Relaxed crystal structures

KScSe2 (R-3m), relaxed in HSE06:
{"group": "R-3m", "cell": {"a": 3.994, "c": 22.719}, "sites": [["K", "3a", 0, 0, 0], ["Sc", "3b", 0, 0, 0.5], ["Se", "6c", 0, 0, 0.2317]]}

LaScSeS2 (Pnma), relaxed in HSE06:
{"group": "Pnma", "cell": {"a": 7.157, "b": 10.113, "c": 6.631}, "sites": [["La", "4c", 0.0853, 0.25, 0.94], ["Sc", "4b", 0, 0, 0.5], ["Se", "4c", 0.4691, 0.25, 0.1231], ["S", "8d", 0.3051, 0.0618, 0.6904]]}

K3YSc2Se2S4 (C2/m), relaxed in HSE06:
{"group": "C2/m", "cell": {"a": 6.835, "b": 11.883, "c": 7.778, "beta": 107.63}, "sites": [["Y", "2b", 0, 0.5, 0], ["K", "2c", 0, 0, 0.5], ["K", "4h", 0, 0.3277, 0.5], ["Sc", "4g", 0, 0.1738, 0], ["Se", "4i", 0.2226, 0, 0.2053], ["S", "8j", 0.2384, 0.3282, 0.1903]]}

CsScSe2 (C2/c), relaxed in HSE06:
{"group": "C2/c", "cell": {"a": 11.836, "b": 11.836, "c": 17.038, "beta": 100}, "sites": [["Cs", "8f", 0.4649, 0.1874, 0.1119], ["Cs", "8f", 0.2149, 0.0615, 0.608], ["Sc", "8f", 0.3985, 0.1892, 0.8374], ["Sc", "8f", 0.1449, 0.0645, 0.3376], ["Se", "4e", 0, 0.9375, 0.25], ["Se", "4e", 0, 0.438, 0.25], ["Se", "8f", 0.2065, 0.4373, 0.0754], ["Se", "8f", 0.2503, 0.1879, 0.2504], ["Se", "8f", 0.4558, 0.3123, 0.571]]}

CsZnScSe3 (Cmcm), relaxed in HSE06:
{"group": "Cmcm", "cell": {"a": 4.018, "b": 16.149, "c": 10.561}, "sites": [["Cs", "4c", 0, 0.7451, 0.25], ["Sc", "4a", 0, 0, 0], ["Zn", "4c", 0, 0.464, 0.25], ["Se", "8f", 0, 0.3895, 0.0505], ["Se", "4c", 0, 0.0558, 0.25]]}

NaCaScSe3 (C2/m), relaxed in HSE06:
{"group": "C2/m", "cell": {"a": 6.973, "b": 12.297, "c": 7.059, "beta": 109.11}, "sites": [["Na", "2b", 0, 0.5, 0], ["Na", "2c", 0, 0, 0.5], ["Ca", "4h", 0, 0.3395, 0.5], ["Sc", "4g", 0, 0.1672, 0], ["Se", "4i", 0.2248, 0, 0.2306], ["Se", "8j", 0.2506, 0.3199, 0.2304]]}

ScAlSeS2 (Cmc21), relaxed in HSE06:
{"group": "Cmc2_1", "cell": {"a": 3.758, "b": 21.158, "c": 6.253}, "sites": [["Sc", "4a", 0, 0.1766, 0.254], ["Al", "4a", 0, 0.6267, 0.8374], ["S", "4a", 0, 0.7231, 0.0058], ["S", "4a", 0, 0.0831, -0.0177], ["Se", "4a", 0, 0.6153, 0.4651]]}

YScSeS2 (Pnma), relaxed in r2SCAN:
{"group": "Pnma", "cell": {"a": 6.992, "b": 10.025, "c": 6.444}, "sites": [["Y", "4c", 0.0926, 0.25, 0.9313], ["Sc", "4b", 0, 0, 0.5], ["Se", "4c", 0.4505, 0.25, 0.1486], ["S", "8d", 0.3097, 0.0741, 0.6843]]}

CsCdScSe3 (Cmcm), relaxed in r2SCAN:
{"group": "Cmcm", "cell": {"a": 4.12, "b": 16.154, "c": 10.83}, "sites": [["Cs", "4c", 0, 0.7445, 0.25], ["Sc", "4a", 0, 0, 0], ["Cd", "4c", 0, 0.4576, 0.25], ["Se", "8f", 0, 0.3869, 0.0366], ["Se", "4c", 0, 0.0588, 0.25]]}

KZnScSeS2 (Cmc21), relaxed in r2SCAN:
{"group": "Cmc2_1", "cell": {"a": 3.865, "b": 14.313, "c": 10.165}, "sites": [["K", "4a", 0, 0.7412, 0.255], ["Sc", "4a", 0, 0.0017, -0.0028], ["Zn", "4a", 0, 0.463, 0.2484], ["Se", "4a", 0, 0.3718, 0.0504], ["S", "4a", 0, 0.3837, 0.444], ["S", "4a", 0, 0.0587, 0.2462]]}

CsCdScSeS2 (Cmc21), relaxed in HSE06:
{"group": "Cmc2_1", "cell": {"a": 4.031, "b": 15.915, "c": 10.56}, "sites": [["Cs", "4a", 0, 0.7358, 0.253], ["Sc", "4a", 0, 0.0034, 0.0154], ["Cd", "4a", 0, 0.4571, 0.2617], ["Se", "4a", 0, 0.3842, 0.0446], ["S", "4a", 0, 0.394, 0.4749], ["S", "4a", 0, 0.0526, 0.2558]]}

Cs2CdZnSc2Se3S3 (Amm2), relaxed in r2SCAN:
{"group": "Amm2", "cell": {"a": 10.49, "b": 3.982, "c": 15.868}, "sites": [["Cs", "2a", 0, 0, 0.741], ["Cs", "2b", 0.5, 0, 0.2567], ["Zn", "2a", 0, 0, 0.466], ["Cd", "2b", 0.5, 0, 0.5475], ["Sc", "4c", 0.2428, 0, 0.0072], ["S", "2a", 0, 0, 0.0516], ["S", "4c", 0.2861, 0, 0.6137], ["Se", "2b", 0.5, 0, 0.9422], ["Se", "4c", 0.199, 0, 0.3916]]}

CsZnScSeS2 (Cmc21), relaxed in HSE06:
{"group": "Cmc2_1", "cell": {"a": 3.917, "b": 15.782, "c": 10.24}, "sites": [["Cs", "4a", 0, 0.7391, 0.252], ["Sc", "4a", 0, 0.0022, -0.0004], ["Zn", "4a", 0, 0.4629, 0.2517], ["Se", "4a", 0, 0.3851, 0.0486], ["S", "4a", 0, 0.3942, 0.4506], ["S", "4a", 0, 0.049, 0.2491]]}
